Relaxed surfaces of Ti4SiN2 (Cmcm)

Miller indices refer to the conventional cell with roughly a = 3.1 Å, b = 10.1 Å, c = 10.5 Å. A slab's termination, or an adsorbate's site, needn't be the most stable one. Unless it was free, the lattice is the bulk crystal's, which may come from another functional.

A (130) slab (20 N, 10 Si and 40 Ti atoms), relaxed in PBEsol:
70
Lattice="6.8704 0 0 0 10.5603 0 0 0 25.3497" pbc="T T F"
Si 6.524 7.92 7.178
Ti 2.096 7.92 7.637
Ti 4.527 6.403 7.758
Ti 4.527 9.438 7.758
N 2.51 5.939 7.896
N 2.51 9.902 7.896
Ti 0.414 5.366 8.245
Ti 0.414 10.475 8.245
N 5.24 0.674 8.253
N 5.24 4.606 8.253
Si 1.257 2.64 8.507
Ti 3.266 1.104 8.618
Ti 3.266 4.176 8.618
Ti 5.664 2.64 8.68
Si 4.399 7.92 9.69
Ti 0.014 7.92 9.769
Ti 2.409 6.388 9.966
Ti 2.409 9.453 9.966
N 0.386 5.916 10.185
N 0.386 9.924 10.185
Ti 5.206 5.284 10.427
Ti 5.206 10.556 10.427
N 3.155 0.671 10.614
N 3.155 4.61 10.614
Ti 1.15 1.154 10.849
Ti 1.15 4.126 10.849
Ti 3.581 2.64 10.962
Si 6.031 2.64 11.134
Si 2.293 7.92 11.952
Ti 4.772 7.92 12.111
Ti 0.291 6.39 12.183
Ti 0.291 9.45 12.183
N 5.148 5.931 12.474
N 5.148 9.909 12.474
Ti 3.095 0 12.675
Ti 3.095 5.28 12.675
N 1.042 0.651 12.875
N 1.042 4.629 12.875
Ti 5.899 1.11 13.166
Ti 1.419 2.64 13.238
Ti 5.899 4.17 13.166
Si 3.898 2.64 13.397
Si 0.16 7.92 14.216
Ti 2.61 7.92 14.388
Ti 5.041 6.434 14.501
Ti 5.041 9.407 14.501
N 3.036 5.951 14.736
N 3.036 9.89 14.736
Ti 0.985 0.004 14.923
Ti 0.985 5.276 14.923
N 5.805 0.636 15.165
N 5.805 4.644 15.165
Ti 3.781 1.108 15.384
Ti 3.781 4.172 15.384
Ti 6.176 2.64 15.581
Si 1.792 2.64 15.66
Ti 2.924 6.384 16.732
Ti 0.527 7.92 16.67
Ti 2.924 9.457 16.732
Si 4.934 7.92 16.843
Ti 5.777 0.085 17.105
Ti 5.777 5.195 17.105
N 0.951 5.955 17.097
N 0.951 9.886 17.097
N 3.681 0.658 17.454
N 3.681 4.622 17.454
Ti 1.663 1.123 17.592
Ti 1.663 4.157 17.592
Ti 4.094 2.64 17.713
Si 6.537 2.64 18.172

A (131) slab (20 N, 10 Si and 40 Ti atoms), relaxed in PBEsol with the first 27 atoms held:
70
Lattice="6.8704 0 0 2.1291 10.8046 0 0 0 25.707" pbc="T T F"
Ti 2.612 9.356 10.944
N 7.432 9.943 11.299
Ti 5.429 10.336 11.659
Ti 4.537 4.9 11.816
Si 6.542 6.452 11.88
N 2.534 4.393 11.98
Ti 2.148 6.415 12.05
Ti 5.688 1.008 12.072
N 5.303 3.03 12.141
Ti 7.354 3.712 12.061
Si 1.294 0.971 12.241
Ti 3.3 2.523 12.306
Ti 4.537 7.892 12.463
N 2.534 8.285 12.822
Ti 7.354 8.872 13.177
N 5.303 9.46 13.532
Ti 3.3 9.853 13.891
Ti 2.408 4.417 14.048
Si 4.413 5.969 14.113
N 7.275 3.91 14.213
Ti 3.559 0.525 14.305
Ti 5.224 3.229 14.294
Ti 6.89 5.932 14.283
N 3.174 2.547 14.374
Si 6.035 0.488 14.474
Ti 1.171 2.04 14.539
Ti 2.408 7.409 14.696
Si 3.941 7.511 7.234
N 6.824 5.416 7.532
Ti 1.958 5.928 7.456
Si 5.708 2.081 7.585
N 2.724 4.103 7.583
Ti 3.278 2.257 7.676
Ti 6.361 7.384 7.673
Ti 4.763 4.796 7.763
Ti 0.746 3.599 7.908
Ti 1.906 8.826 8.094
N 6.761 9.234 8.351
Ti 4.685 9.737 8.833
N 2.638 10.381 9.028
Ti 5.384 0.032 9.364
Ti 0.906 1.443 9.711
Ti 6.697 5.384 9.657
Si 1.823 6.954 9.691
N 4.683 4.884 9.776
Ti 4.306 6.911 9.776
N 7.429 3.507 9.926
Ti 2.626 4.217 9.868
Si 3.372 1.422 9.964
Ti 5.402 2.979 10.036
Ti 6.688 8.363 10.28
N 4.659 8.771 10.601
N 7.301 7.814 15.042
Ti 5.241 8.36 15.363
N 3.195 9.007 15.779
Ti 8.013 9.409 16.176
Ti 7.192 3.94 16.255
Ti 3.181 2.736 16.386
Ti 1.487 0.098 16.494
N 5.218 3.448 16.526
Ti 4.802 5.438 16.509
N 1.098 2.086 16.643
Si 2.353 5.389 16.636
Ti 5.963 1.623 16.666
Ti 7.189 6.834 16.822
Si 3.911 0.18 16.901
N 5.234 7.283 17.349
Ti 3.134 7.832 17.385
N 7.961 8.309 17.882
Ti 6.119 8.847 18.154

A (023) slab (32 N, 16 Si and 64 Ti atoms), relaxed in PBEsol:
112
Lattice="6.2456 0 0 1.5614 18.4084 0 0 0 26.2331" pbc="T T F"
Ti 3.122 1.842 7.722
Ti 6.246 1.856 7.722
Ti 1.563 15.391 7.719
Ti 3.076 17.959 7.815
Ti 6.293 17.96 7.815
Ti 3.123 5.544 8.22
Ti 6.246 5.545 8.218
N 1.562 6.788 8.443
N 4.684 6.788 8.444
Si 1.564 3.545 8.679
Si 4.682 3.543 8.679
N 3.091 16.114 8.672
N 6.278 16.116 8.669
Si 1.563 12.963 8.758
N 3.123 0.296 8.888
N 6.246 0.353 8.945
Si 4.684 12.897 8.864
Ti 3.122 8.145 9.032
Ti 6.247 8.145 9.031
N 1.562 9.608 8.994
N 4.684 9.61 8.997
Ti 3.125 10.921 9.266
Ti 6.244 10.92 9.264
Ti 4.684 16.863 9.708
Ti 1.561 16.976 9.862
Ti 3.154 14.524 9.994
Ti 6.215 14.529 9.991
Ti 1.58 1.069 10.266
Ti 4.665 1.068 10.266
Ti 1.561 6.029 10.473
Ti 4.685 6.03 10.473
Ti 3.123 3.675 10.681
Ti 6.246 3.674 10.678
Ti 1.564 9.545 11.075
Ti 4.682 9.537 11.076
N 3.123 10.883 11.344
N 6.246 10.883 11.335
N 6.245 1.805 11.546
N 3.123 1.81 11.554
Si 3.122 7.609 11.608
Si 6.247 7.614 11.61
Ti 4.686 12.337 11.644
Ti 1.56 12.367 11.622
N 1.561 4.465 11.801
N 4.684 4.466 11.801
Si 3.162 17.077 11.781
Si 6.207 17.075 11.785
N 3.117 13.81 11.917
N 6.252 13.815 11.909
Ti 4.681 15.123 12.285
Ti 1.565 15.158 12.276
Ti 1.558 2.609 12.643
Ti 4.688 2.61 12.644
Ti 6.246 0.222 12.89
Ti 3.122 0.257 12.925
Ti 3.123 5.206 13.117
Ti 6.246 5.203 13.117
Ti 3.122 10.187 13.343
Ti 6.246 10.152 13.309
Ti 1.565 7.8 13.59
Ti 4.68 7.799 13.589
Ti 6.248 13.694 13.948
Ti 3.12 13.66 13.958
N 1.567 15.008 14.316
N 4.678 15.003 14.325
N 1.562 5.944 14.432
N 4.684 5.943 14.432
Si 4.723 11.742 14.448
Si 1.523 11.741 14.452
Si 3.122 2.795 14.624
Si 6.247 2.8 14.626
Ti 3.124 16.451 14.611
Ti 6.244 16.481 14.589
N 3.123 8.604 14.687
N 6.245 8.599 14.679
N 1.561 17.934 14.889
N 4.684 17.934 14.898
Ti 1.558 0.864 15.158
Ti 4.687 0.871 15.157
Ti 3.123 6.735 15.555
Ti 6.245 6.734 15.552
Ti 1.562 4.38 15.76
Ti 4.684 4.379 15.76
Ti 1.543 9.34 15.967
Ti 4.704 9.341 15.967
Ti 1.53 14.293 16.239
Ti 4.715 14.289 16.242
Ti 3.123 11.842 16.371
Ti 6.245 11.954 16.525
Ti 1.559 17.896 16.967
Ti 4.686 17.897 16.969
N 1.56 0.801 17.24
N 4.685 0.799 17.236
Ti 3.122 2.264 17.202
Ti 6.246 2.264 17.201
N 3.123 10.056 17.288
N 6.246 10.113 17.345
Si 6.246 15.92 17.369
Si 3.122 15.854 17.475
Si 1.559 6.864 17.554
Si 4.686 6.866 17.554
N 1.593 12.703 17.562
N 4.652 12.702 17.564
N 1.561 3.621 17.79
N 4.684 3.62 17.789
Ti 3.123 4.864 18.015
Ti 6.245 4.865 18.013
Ti 1.609 10.858 18.418
Ti 4.636 10.858 18.418
Ti 3.122 8.553 18.511
Ti 6.246 8.567 18.511
Ti 3.122 13.426 18.514
